Relaxed structures: I-42d CuGaS2(110) on Fd-3m MgSc2S4(110)

2 cells of CuGaS2(110) on 1 of MgSc2S4(110), with [1-10] along [1-10]; the film is strained by +1.6% and +0.2% in the plane and −0.9% along its normal. The learned potential PET-MAD placed the film on the substrate, for up to three pairs of terminations. DFT then relaxed up to 6 Å on each side of the interface, with the rest of the substrate held and the rest of the film rigid, and the same atoms of each slab alone.

The interface (24 Cu, 24 Ga, 10 Mg, 88 S and 20 Sc atoms), relaxed in r2SCAN+rVV10:
166
Lattice="7.5195 0 0 0 10.6342 0 0 0 56" pbc="T T F"
S 3.776 6.367 7.201
S 3.757 1.553 7.538
Sc 3.76 4.106 7.721
Mg 3.76 7.926 9.031
S 1.918 3.827 9.334
S 5.599 3.829 9.339
S 1.801 9.395 9.277
S 5.714 9.401 9.282
Sc 2.06 1.17 9.38
Sc 5.458 1.175 9.379
Mg -0.001 5.178 9.605
S 0.001 1.29 10.931
Sc 0 9.346 11.044
S 3.757 1.477 11.152
Sc 3.76 4.069 11.231
S 3.759 6.582 11.253
S 7.518 6.778 11.291
Mg 3.76 0 13.042
Mg 0 2.659 13.042
S 1.991 4.066 13.042
S 5.529 4.066 13.042
Sc 1.88 6.646 13.042
Sc 5.64 6.646 13.042
S 1.769 9.226 13.042
S 5.751 9.226 13.042
S 3.76 6.568 14.81
S 0 6.725 14.81
Sc 3.76 3.988 14.921
Sc 0 9.305 14.921
S 0 1.251 15.032
S 3.76 1.408 15.032
Sc 1.88 1.329 16.801
Sc 5.64 1.329 16.801
S 1.991 3.909 16.801
S 5.529 3.909 16.801
Mg 0 5.317 16.801
Mg 3.76 7.976 16.801
S 1.769 9.383 16.801
S 5.751 9.383 16.801
S 0 1.251 18.57
S 3.76 1.408 18.57
Sc 3.76 3.988 18.681
Sc 0 9.305 18.681
S 3.76 6.568 18.792
S 0 6.725 18.792
Mg 3.759 10.518 20.464
Mg 0.002 2.634 20.577
S 1.985 4.082 20.553
S 5.541 4.081 20.554
Sc 1.886 6.681 20.555
Sc 5.636 6.676 20.553
S 1.73 9.224 20.561
S 5.783 9.22 20.57
S 3.765 6.591 22.339
S 7.517 6.74 22.332
S 3.796 1.438 22.363
Sc 3.764 4.06 22.386
S 7.503 1.278 22.633
Sc 7.514 9.32 22.572
Sc 2.071 1.179 24.119
Mg 0.028 5.123 24.052
Sc 5.467 1.207 24.167
S 1.947 3.751 24.223
S 5.542 3.841 24.307
S 1.797 9.425 24.256
Mg 3.801 8.1 24.366
S 5.8 9.44 24.399
S 3.743 1.403 26.025
Sc 3.713 3.925 26.046
S 3.192 6.459 26.056
S 1.738 9.603 27.813
S 5.293 4.415 28.011
Cu 3.578 0.248 28.072
S 1.728 4.335 28.057
S 5.492 9.608 28.061
Ga 3.534 5.894 28.196
Cu 7.261 5.321 28.456
Ga 7.477 10.519 28.609
Cu 1.558 8.547 29.801
S 3.583 1.689 29.879
S 7.286 1.76 29.877
Ga 1.71 2.995 29.902
Cu 5.394 3.088 29.858
S 7.292 7.043 29.92
Ga 5.38 8.362 29.933
S 3.44 7.152 30.033
Cu 7.29 0.411 31.741
Ga 3.557 0.39 31.769
S 1.673 4.357 31.769
S 5.43 4.379 31.767
Cu 3.544 5.673 31.79
Ga 7.32 5.694 31.779
S 1.657 9.727 31.789
S 5.435 9.705 31.802
S 3.543 1.727 33.637
S 7.309 1.723 33.635
Cu 1.665 3.045 33.637
Ga 5.428 3.042 33.638
S 3.549 7.04 33.635
S 7.303 7.044 33.637
Ga 1.668 8.359 33.638
Cu 5.425 8.362 33.637
Cu 3.545 0.387 35.493
Ga 7.307 0.383 35.498
S 1.664 4.384 35.497
S 5.43 4.382 35.5
Ga 3.547 5.7 35.498
Cu 7.305 5.704 35.493
S 1.67 9.699 35.5
S 5.424 9.701 35.497
S 3.549 1.723 37.354
S 7.303 1.727 37.357
Ga 1.668 3.042 37.357
Cu 5.425 3.045 37.357
S 3.543 7.044 37.357
S 7.309 7.04 37.354
Cu 1.665 8.362 37.357
Ga 5.428 8.359 37.357
Ga 3.547 0.383 39.218
Cu 7.305 0.387 39.213
S 1.67 4.382 39.22
S 5.424 4.384 39.217
Cu 3.545 5.704 39.213
Ga 7.307 5.7 39.218
S 1.664 9.701 39.217
S 5.43 9.699 39.22
S 3.543 1.727 41.077
S 7.309 1.723 41.074
Cu 1.665 3.045 41.077
Ga 5.428 3.042 41.077
S 3.549 7.04 41.074
S 7.303 7.044 41.077
Ga 1.668 8.359 41.077
Cu 5.425 8.362 41.077
Cu 3.545 0.387 42.933
Ga 7.307 0.383 42.938
S 1.664 4.384 42.937
S 5.43 4.382 42.94
Ga 3.547 5.7 42.938
Cu 7.305 5.704 42.933
S 1.67 9.699 42.94
S 5.424 9.701 42.937
S 3.542 1.71 44.785
S 7.315 1.739 44.803
Cu 5.415 3.033 44.819
Ga 1.684 3.058 44.8
S 7.302 7.027 44.785
S 3.555 7.056 44.803
Cu 1.655 8.35 44.819
Ga 5.444 8.375 44.8
S 1.689 4.433 46.635
S 5.449 9.75 46.635
Ga 3.506 0.341 46.654
S 5.342 4.425 46.659
Ga 7.266 5.658 46.654
S 1.582 9.742 46.659
Cu 7.251 0.62 46.82
Cu 3.491 5.937 46.82
Ga 5.547 2.599 47.979
Cu 1.611 2.669 47.992
Ga 1.787 7.916 47.979
Cu 5.37 7.986 47.992
S 3.567 1.658 48.501
S 7.327 6.975 48.501
S 7.329 1.7 48.819
S 3.569 7.017 48.819

The strained slab of I-42d CuGaS2(110) alone (24 Cu, 24 Ga and 48 S atoms), relaxed in r2SCAN+rVV10:
96
Lattice="7.5195 0 0 0 10.6342 0 0 0 34.56" pbc="T T F"
S 5.45 4.358 6.756
S 1.69 9.675 6.756
S 1.676 4.338 7.049
S 5.436 9.655 7.049
Cu 3.48 0.027 7.554
Ga 3.663 5.278 7.571
Cu 7.24 5.344 7.554
Ga 7.423 10.595 7.571
Cu 5.37 3.247 8.74
Cu 1.611 8.564 8.74
S 3.563 1.777 8.933
S 7.221 1.773 8.909
Ga 1.624 3.018 8.898
S 3.461 7.09 8.908
S 7.323 7.094 8.933
Ga 5.384 8.335 8.898
Cu 7.286 0.384 10.747
Cu 3.526 5.701 10.747
Ga 3.559 0.397 10.772
S 1.658 4.37 10.778
S 5.429 4.399 10.762
Ga 7.319 5.714 10.772
S 1.669 9.716 10.762
S 5.418 9.687 10.778
S 3.539 1.73 12.63
S 7.304 1.726 12.627
Cu 1.661 3.048 12.63
Ga 5.423 3.045 12.63
S 3.545 7.043 12.627
S 7.298 7.047 12.63
Ga 1.664 8.362 12.63
Cu 5.42 8.365 12.63
Cu 3.541 0.39 14.486
Ga 7.303 0.386 14.491
S 1.659 4.387 14.49
S 5.425 4.385 14.493
Ga 3.543 5.703 14.491
Cu 7.301 5.707 14.486
S 1.665 9.703 14.493
S 5.419 9.704 14.49
S 3.545 1.726 16.347
S 7.298 1.73 16.35
Cu 5.42 3.048 16.35
S 3.539 7.047 16.35
S 7.304 7.043 16.347
Cu 1.661 8.365 16.35
Ga 1.664 3.045 16.35
Ga 5.423 8.362 16.35
Ga 3.543 0.386 18.211
Cu 7.301 0.39 18.206
S 1.665 4.385 18.212
S 5.419 4.387 18.209
Cu 3.541 5.707 18.206
Ga 7.303 5.703 18.211
S 1.659 9.704 18.209
S 5.425 9.703 18.212
S 3.539 1.73 20.069
S 7.304 1.726 20.067
Cu 1.661 3.048 20.07
Ga 5.423 3.045 20.07
S 3.545 7.043 20.067
S 7.298 7.047 20.069
Ga 1.664 8.362 20.07
Cu 5.42 8.365 20.07
Cu 3.541 0.39 21.926
Ga 7.303 0.386 21.931
S 1.659 4.387 21.929
S 5.425 4.385 21.932
Ga 3.543 5.703 21.931
Cu 7.301 5.707 21.926
S 1.665 9.703 21.932
S 5.419 9.704 21.929
S 3.537 1.713 23.778
S 7.311 1.742 23.796
Cu 5.41 3.036 23.811
Ga 1.68 3.062 23.793
S 7.297 7.03 23.778
S 3.551 7.059 23.796
Cu 1.65 8.353 23.811
Ga 5.44 8.379 23.793
Ga 3.502 0.344 25.646
S 1.685 4.436 25.628
Ga 7.261 5.661 25.646
S 5.444 9.753 25.628
S 5.338 4.428 25.652
S 1.578 9.745 25.652
Cu 7.247 0.624 25.813
Cu 3.487 5.941 25.813
Ga 5.543 2.603 26.972
Cu 1.606 2.672 26.985
Ga 1.783 7.92 26.972
Cu 5.366 7.989 26.985
S 3.563 1.661 27.493
S 7.322 6.978 27.493
S 7.325 1.703 27.812
S 3.565 7.02 27.812
